Relaxed surfaces of CoIr2 (Immm)

Miller indices refer to the conventional cell with roughly a = 2.7 Å, b = 3.7 Å, c = 7.9 Å. A slab's termination, or an adsorbate's site, needn't be the most stable one. Unless it was free, the lattice is the bulk crystal's, which may come from another functional.

A (110) slab (5 Co and 10 Ir atoms, net moment 10 μB), relaxed in r2SCAN:
15
Lattice="4.576 0 0 -2.2782 3.9686 0 0 0 23.0193" pbc="T T F"
Co 0.026 0.045 7.22
Ir 2.285 1.357 7.197
Ir 0.04 2.658 7.197
Ir 3.101 0.031 9.327
Co 0.79 1.364 9.328
Ir -1.517 2.705 9.327
Ir 1.56 0.068 11.51
Ir -0.718 1.386 11.51
Co 1.57 2.711 11.51
Co 0.052 0.091 13.691
Ir 2.317 1.423 13.693
Ir 0.081 2.718 13.693
Ir 3.133 0.097 15.823
Co 0.816 1.409 15.799
Ir -1.476 2.765 15.823

A (013) slab (5 Co and 10 Ir atoms, net moment 10.8 μB), relaxed in r2SCAN:
15
Lattice="2.6803 0 0 1.3401 6.8437 0 0 0 22.9573" pbc="T T F"
Ir 2.663 1.525 7.228
Ir 1.336 3.767 7.203
Co 2.661 6.062 7.208
Co 1.34 2.261 9.311
Ir 2.675 4.56 9.333
Ir 4.017 6.84 9.3
Ir 1.343 0.714 11.486
Ir 2.678 3.033 11.471
Co 1.34 5.295 11.479
Co 2.68 1.486 13.646
Ir 2.685 6.03 13.624
Ir 1.344 3.751 13.658
Ir 1.357 2.222 15.73
Co 2.7 4.529 15.749
Ir 1.344 6.823 15.754

A (001) slab (8 Co and 16 Ir atoms, net moment 14.6 μB), relaxed in r2SCAN:
24
Lattice="2.6803 0 0 0 7.442 0 0 0 30.1606" pbc="T T F"
Co 0 0 7.339
Ir 1.34 1.838 8.522
Ir 1.34 5.604 8.522
Ir 0 3.721 9.742
Ir 0 0 9.843
Co 1.34 1.853 11.143
Co 1.34 5.59 11.143
Ir 0 0 12.444
Ir 0 3.721 12.388
Ir 1.34 1.868 13.772
Ir 1.34 5.574 13.772
Co 0 0 15.084
Co 0 3.721 15.077
Ir 1.34 1.853 16.388
Ir 1.34 5.589 16.388
Ir 0 3.721 17.717
Ir 0 0 17.773
Co 1.34 1.868 19.018
Co 1.34 5.574 19.018
Ir 0 3.721 20.317
Ir 0 0 20.418
Ir 1.34 1.883 21.639
Ir 1.34 5.559 21.639
Co 0 3.721 22.822

A (015) slab (16 Co and 32 Ir atoms, net moment 33.2 μB), relaxed in r2SCAN:
48
Lattice="2.6803 0 0 0 20.2208 0 0 0 25.9799" pbc="T T F"
Co 0 20.12 7.291
Ir 0 7.784 7.747
Ir 1.34 17.958 7.698
Ir 1.34 5.638 8.188
Ir 0 15.758 8.19
Co 0 3.411 8.653
Co 1.34 13.544 8.685
Ir 1.34 1.234 9
Ir 0 11.341 9.153
Ir 1.34 9.135 9.509
Ir 0 19.189 9.609
Co 0 6.811 10.079
Co 1.34 16.939 10.071
Ir 1.34 4.592 10.538
Ir 0 14.734 10.555
Ir 0 2.373 11.046
Ir 1.34 12.513 11.073
Co 1.34 0.164 11.509
Co 0 10.272 11.558
Ir 1.34 8.073 11.974
Ir 0 18.169 12.01
Ir 0 5.81 12.503
Ir 1.34 15.924 12.53
Co 1.34 3.58 12.976
Co 0 13.7 13.004
Ir 0 1.355 13.45
Ir 1.34 11.469 13.477
Ir 0 9.206 14.006
Ir 1.34 19.331 13.97
Co 1.34 7.007 14.422
Co 0 17.115 14.471
Ir 0 4.767 14.907
Ir 1.34 14.906 14.934
Ir 1.34 2.545 15.425
Ir 0 12.687 15.442
Co 0 0.34 15.909
Co 1.34 10.468 15.901
Ir 1.34 18.311 16.371
Ir 0 8.144 16.471
Ir 1.34 5.939 16.827
Ir 0 16.045 16.98
Co 0 3.735 17.295
Co 1.34 13.868 17.327
Ir 1.34 1.521 17.79
Ir 0 11.641 17.792
Ir 1.34 9.495 18.233
Ir 0 19.542 18.281
Co 1.34 17.38 18.689
